Relaxed structures from a DFT study of Ag on In's site in InAl7N8 (Cm)

They can include metastable forms and reference structures, such as a clean host or a free molecule. Learned potentials proposed many of the starting structures, and made any amorphous part.

A periodic cell (AgAl28In3N32, charge +1, net moment 3 μB), relaxed in DD-RSH-CAM:
64
Lattice="-5.0701 6.3149 5.4776 5.0701 6.3149 -5.4776 -5.1002 6.3149 -5.4806" pbc="T T T"
Al -0.01 11.053 -8.172
N -0.728 9.486 -7.446
Al -2.613 9.482 -7.314
Al -2.519 12.63 -7.301
N -0.593 12.63 -7.279
Al -2.613 15.777 -7.314
N -2.93 6.315 -5.468
N 1.902 6.315 -5.454
Al -5.089 9.486 -5.476
N -3.156 9.482 -5.456
In -0.014 9.477 -5.486
N 2.098 9.462 -5.468
In -5.09 12.63 -5.482
N -2.981 12.63 -5.471
Al -5.089 15.773 -5.476
N -3.156 15.778 -5.456
Al -0.056 6.315 -5.447
Al -0.026 12.63 -5.421
N -0.683 7.787 -4.474
Al -2.557 7.922 -4.507
Al 2.503 7.883 -4.529
N -5.749 10.925 -4.476
Al -2.544 11.063 -4.518
Al -2.544 14.196 -4.518
N -5.749 14.334 -4.476
N -5.765 8.045 -4.445
N -0.664 11.164 -4.448
N -5.765 17.214 -4.445
N -3.181 4.716 -2.706
Al -0.024 4.764 -2.729
N 1.895 4.758 -2.719
Al -5.08 7.892 -2.694
N -3.181 7.914 -2.706
Al -0.024 7.866 -2.729
N 1.895 7.872 -2.719
Al -5.108 11.022 -2.731
N -3.192 11.035 -2.712
Al 0.008 11.031 -2.72
Al -5.108 14.237 -2.731
N -3.192 14.225 -2.712
N -0.714 6.315 -1.955
N -5.798 9.459 -1.968
N -0.742 12.63 -2.019
Al -7.593 12.63 -1.862
Al -2.502 3.152 -1.819
N -0.579 3.165 -1.819
Al -2.597 6.315 -1.822
Al -2.502 9.478 -1.819
N -0.579 9.464 -1.819
N -5.676 12.63 -1.827
Al -2.657 12.63 -1.821
N -3.143 6.315 0.031
In -5.084 9.468 -0.009
N -2.972 9.482 0.009
Ag -10.153 12.63 -0.015
Al -2.529 4.725 0.947
Al -2.529 7.904 0.947
Al -2.567 11.062 0.949
N -5.734 7.781 1.029
Al -7.627 11.022 0.971
N -5.753 11.158 1.003
N -3.163 4.746 2.761
Al -5.062 7.914 2.757
N -3.163 7.884 2.761

A periodic cell (AgAl28In3N32, net moment 2 μB), relaxed in DD-RSH-CAM:
64
Lattice="-5.0701 6.3149 5.4776 5.0701 6.3149 -5.4776 -5.1002 6.3149 -5.4806" pbc="T T T"
Al -0.013 11.052 -8.174
N -0.732 9.48 -7.441
Al -2.62 9.474 -7.312
Al -2.516 12.63 -7.297
N -0.594 12.63 -7.275
Al -2.62 15.786 -7.312
N 1.903 6.315 -5.459
Al -5.098 9.461 -5.467
N -3.161 9.474 -5.454
In 0 9.46 -5.489
N 2.113 9.454 -5.464
In -5.089 12.63 -5.477
N -2.982 12.63 -5.468
Al -5.098 15.798 -5.467
N -3.161 15.786 -5.454
N -2.935 6.315 -5.443
Al -0.052 6.315 -5.444
Al -0.034 12.63 -5.425
N -0.682 7.783 -4.468
Al -2.564 7.91 -4.501
Al 2.532 7.872 -4.526
N -5.75 10.924 -4.478
Al -2.538 11.056 -4.521
N -0.66 11.142 -4.485
Al -2.538 14.203 -4.52
N -5.751 14.336 -4.478
N -5.746 8.024 -4.422
N -5.747 17.235 -4.422
N -3.177 4.715 -2.692
Al -0.023 4.756 -2.726
N 1.898 4.759 -2.715
Al -5.083 7.893 -2.696
N -3.177 7.914 -2.692
Al -0.023 7.874 -2.726
N 1.898 7.871 -2.715
Al -5.111 11.024 -2.73
N -3.199 11.029 -2.717
Al -0.026 11.083 -2.727
Al -5.111 14.235 -2.73
N -3.199 14.231 -2.717
N -0.757 12.629 -2.065
N -0.709 6.315 -1.952
N -5.802 9.465 -1.963
Al -2.497 3.145 -1.818
N -0.579 3.157 -1.822
Al -2.595 6.315 -1.816
Al -2.497 9.484 -1.818
N -0.579 9.472 -1.822
Al -7.618 12.63 -1.842
N -5.69 12.63 -1.824
Al -2.594 12.63 -1.842
Ag -0.008 12.63 -0.07
N -3.143 6.315 0.034
In -5.071 9.485 -0.011
N -2.958 9.49 0.014
Al -2.531 4.724 0.953
N -5.73 7.803 0.993
Al -2.531 7.906 0.953
Al -7.634 11.035 0.977
Al -2.539 11.073 0.952
N -5.752 11.161 1.01
N -3.172 4.748 2.758
Al -5.096 7.861 2.751
N -3.172 7.882 2.758

A periodic cell (AgAl28In3N32, charge -2), relaxed in DD-RSH-CAM:
64
Lattice="-5.0701 6.3149 5.4776 5.0701 6.3149 -5.4776 -5.1002 6.3149 -5.4806" pbc="T T T"
Al -0.048 11.042 -8.231
N -0.732 9.465 -7.422
Al -2.62 9.472 -7.306
Al -2.511 12.63 -7.299
N -0.597 12.63 -7.275
Al -2.62 15.788 -7.306
N 1.854 6.315 -5.452
N -3.162 9.477 -5.45
In 0.003 9.466 -5.482
N 2.101 9.471 -5.48
In -5.082 12.63 -5.487
N -2.974 12.63 -5.462
N -3.162 15.782 -5.45
Al -0.122 6.315 -5.438
Al -5.132 9.421 -5.429
Al -0.039 12.63 -5.428
Al -5.132 15.839 -5.429
Al -2.557 7.872 -4.535
Al 2.565 7.871 -4.536
N -5.748 10.948 -4.486
Al -2.536 11.049 -4.515
N -0.658 11.147 -4.475
Al -2.536 14.21 -4.515
N -5.748 14.312 -4.486
N -0.66 7.811 -4.44
N -5.797 8.065 -4.418
N -5.797 17.194 -4.418
Al -5.118 7.903 -2.754
N -3.188 4.72 -2.71
Al -0.016 4.747 -2.715
N 1.893 4.759 -2.699
N -3.188 7.91 -2.71
Al -0.016 7.882 -2.715
N 1.893 7.87 -2.698
Al -5.11 11.026 -2.739
N -3.202 11.019 -2.719
Al -0.035 11.1 -2.693
Al -5.11 14.234 -2.738
N -3.202 14.24 -2.719
N -0.793 12.63 -2.069
N -0.719 6.315 -1.955
N -5.802 9.479 -1.945
N -5.657 12.63 -1.861
Al -2.504 3.159 -1.828
N -0.586 3.16 -1.814
Al -2.613 6.315 -1.833
Al -2.504 9.471 -1.828
N -0.586 9.47 -1.814
Al -7.597 12.63 -1.818
Al -2.603 12.63 -1.812
Ag -10.046 12.63 -0.058
N -3.148 6.315 0.028
In -5.067 9.479 -0.005
N -2.969 9.474 -0.002
N -7.831 12.63 -0.004
Al -7.627 11.072 0.942
Al -2.505 11.073 0.941
Al -2.525 4.722 0.951
N -5.728 7.798 1.003
Al -2.525 7.908 0.951
N -5.73 11.134 1.038
N -3.171 4.748 2.752
Al -5.105 7.845 2.785
N -3.171 7.882 2.752

A periodic cell (AgAl28In3N32, charge -1, net moment 1 μB), relaxed in DD-RSH-CAM:
64
Lattice="-5.0701 6.3149 5.4776 5.0701 6.3149 -5.4776 -5.1002 6.3149 -5.4806" pbc="T T T"
Al -0.031 11.051 -8.198
N -0.733 9.475 -7.439
Al -2.623 9.468 -7.31
Al -2.517 12.63 -7.295
N -0.598 12.63 -7.271
Al -2.623 15.792 -7.311
N 1.865 6.315 -5.461
Al -5.116 9.431 -5.454
N -3.164 9.468 -5.452
In 0.002 9.468 -5.488
N 2.108 9.464 -5.478
In -5.091 12.63 -5.479
N -2.983 12.63 -5.463
Al -5.116 15.829 -5.454
N -3.164 15.792 -5.453
Al -0.101 6.315 -5.448
Al -0.034 12.63 -5.425
Al -2.542 7.871 -4.536
Al 2.522 7.866 -4.533
N -5.75 10.921 -4.483
Al -2.542 11.049 -4.519
N -0.664 11.148 -4.48
Al -2.542 14.211 -4.519
N -5.75 14.339 -4.483
N -0.654 7.804 -4.449
N -5.796 8.015 -4.42
N -5.796 17.245 -4.42
N -3.183 4.723 -2.714
Al -0.015 4.749 -2.716
N 1.896 4.759 -2.702
Al -5.101 7.894 -2.72
N -3.183 7.907 -2.714
Al -0.015 7.881 -2.716
N 1.896 7.871 -2.702
Al -5.104 11.026 -2.736
N -3.196 11.021 -2.72
Al -0.029 11.096 -2.712
Al -5.104 14.234 -2.736
N -3.196 14.238 -2.72
N -0.713 6.315 -1.952
N -5.803 9.47 -1.961
N -0.765 12.63 -2.04
N -5.659 12.63 -1.859
Al -2.501 3.157 -1.831
N -0.583 3.153 -1.818
Al -2.602 6.315 -1.829
Al -2.501 9.473 -1.831
N -0.583 9.476 -1.818
Al -7.594 12.63 -1.825
Al -2.595 12.63 -1.825
N -3.143 6.315 0.028
In -5.068 9.477 -0.01
N -2.962 9.481 0
Ag -10.094 12.63 -0.006
N -7.882 12.63 -0.01
Al -7.612 11.074 0.941
Al -2.548 11.079 0.945
Al -2.531 4.721 0.952
N -5.734 7.797 0.998
Al -2.531 7.909 0.952
N -5.724 11.141 1.028
N -3.171 4.749 2.751
Al -5.099 7.848 2.766
N -3.171 7.881 2.751

A periodic cell (AgAl28In3N32, charge +3, net moment 1 μB), relaxed in DD-RSH-CAM:
64
Lattice="-5.0701 6.3149 5.4776 5.0701 6.3149 -5.4776 -5.1002 6.3149 -5.4806" pbc="T T T"
Al -0.027 11.111 -8.183
N -0.746 9.544 -7.452
Al -2.604 9.532 -7.289
Al -2.531 12.637 -7.294
N -0.612 12.64 -7.255
Al -2.592 15.732 -7.304
N -3.025 6.302 -5.462
N -3.166 9.49 -5.455
In -0.045 9.476 -5.5
N 2.051 9.461 -5.489
In -5.074 12.634 -5.489
N -2.971 12.634 -5.46
Al -5.087 15.801 -5.486
N -3.156 15.776 -5.457
Al -0.129 6.318 -5.363
N 1.853 6.317 -5.435
Al -5.126 9.424 -5.437
Al -0.028 12.634 -5.414
N -0.744 7.797 -4.466
Al 2.529 7.949 -4.481
N -5.785 7.99 -4.475
Al -2.604 7.99 -4.464
N -5.757 10.934 -4.525
Al -2.562 11.078 -4.504
Al -2.556 14.181 -4.501
N -5.758 14.355 -4.524
N -0.668 11.184 -4.385
N -5.81 17.214 -4.444
Al -5.123 7.86 -2.764
Al 0.16 10.801 -2.823
Al -5.165 10.917 -2.801
Al -5.163 14.349 -2.798
N -3.202 4.723 -2.704
Al -0.052 4.795 -2.701
N 1.853 4.764 -2.702
Al -0.051 7.84 -2.722
N -3.207 7.924 -2.698
N 1.853 7.872 -2.706
N -3.249 11.021 -2.723
N -3.248 14.245 -2.722
N -5.811 9.42 -1.961
Al -7.521 12.618 -2.033
N -0.748 6.323 -1.939
Al -2.532 3.144 -1.814
N -0.601 3.167 -1.809
Al -2.624 6.329 -1.823
Al -2.537 9.491 -1.816
N -0.596 9.473 -1.817
N -5.559 12.637 -1.837
Al -3.376 12.631 -1.834
N -9.086 12.484 -0.772
Ag -0.913 12.658 -0.456
N -3.157 6.322 0.026
In -5.113 9.46 -0.03
N -3.014 9.492 -0.001
Al -2.509 4.718 0.859
Al -2.516 7.919 0.874
Al -7.632 10.95 1.021
Al -2.626 11.031 0.985
N -5.783 11.144 1.022
N -5.736 7.764 1.099
N -3.078 4.701 2.689
N -3.091 7.914 2.722
Al -4.919 8.161 2.659

A periodic cell (AgAl28In3N32, charge +3, net moment 1 μB), relaxed in HSE06:
64
Lattice="-5.0701 6.3149 5.4776 5.0701 6.3149 -5.4776 -5.1002 6.3149 -5.4806" pbc="T T T"
Al -0.054 11.088 -8.242
N -0.744 9.53 -7.442
Al -2.6 9.533 -7.292
Al -2.529 12.631 -7.306
N -0.612 12.631 -7.276
Al -2.599 15.731 -7.291
N -3.063 6.311 -5.458
Al -5.122 9.455 -5.454
N -3.167 9.496 -5.458
In -0.044 9.488 -5.506
N 2.047 9.475 -5.488
In -5.063 12.635 -5.504
N -2.963 12.632 -5.469
Al -5.125 15.817 -5.45
N -3.165 15.768 -5.455
Al -0.109 6.317 -5.366
N 1.877 6.319 -5.428
Al -0.032 12.632 -5.428
N -0.731 7.801 -4.474
N -5.8 8.038 -4.493
Al -2.584 8.012 -4.467
Al 2.498 7.963 -4.484
N -5.755 10.948 -4.523
Al -2.558 11.081 -4.507
Al -2.558 14.183 -4.508
N -5.758 14.318 -4.52
N -5.804 17.223 -4.479
N -0.665 11.187 -4.379
Al -5.123 7.856 -2.768
Al 0.158 10.789 -2.819
Al -5.157 10.924 -2.798
Al -5.154 14.342 -2.796
N -3.211 4.716 -2.707
Al -0.053 4.793 -2.717
N 1.85 4.759 -2.706
Al -0.056 7.841 -2.718
N -3.211 7.916 -2.716
N 1.85 7.876 -2.706
N -3.238 11.022 -2.721
N -3.236 14.241 -2.719
Al -7.49 12.633 -2.066
N -5.814 9.415 -1.972
N -0.753 6.316 -1.947
Al -2.534 3.151 -1.816
N -0.601 3.176 -1.817
Al -2.634 6.318 -1.829
Al -2.534 9.482 -1.82
N -0.599 9.462 -1.818
N -5.562 12.633 -1.821
Al -3.319 12.631 -1.821
N -9.151 12.518 -0.713
Ag -0.862 12.636 -0.273
N -3.167 6.319 0.021
In -5.114 9.46 -0.035
N -3.024 9.475 -0.012
Al -2.511 4.729 0.861
Al -2.515 7.908 0.866
Al -7.646 10.931 1.025
Al -2.569 10.989 0.992
N -5.795 11.146 1.004
N -5.737 7.764 1.095
N -3.084 4.718 2.71
N -3.098 7.911 2.724
Al -4.924 8.16 2.659
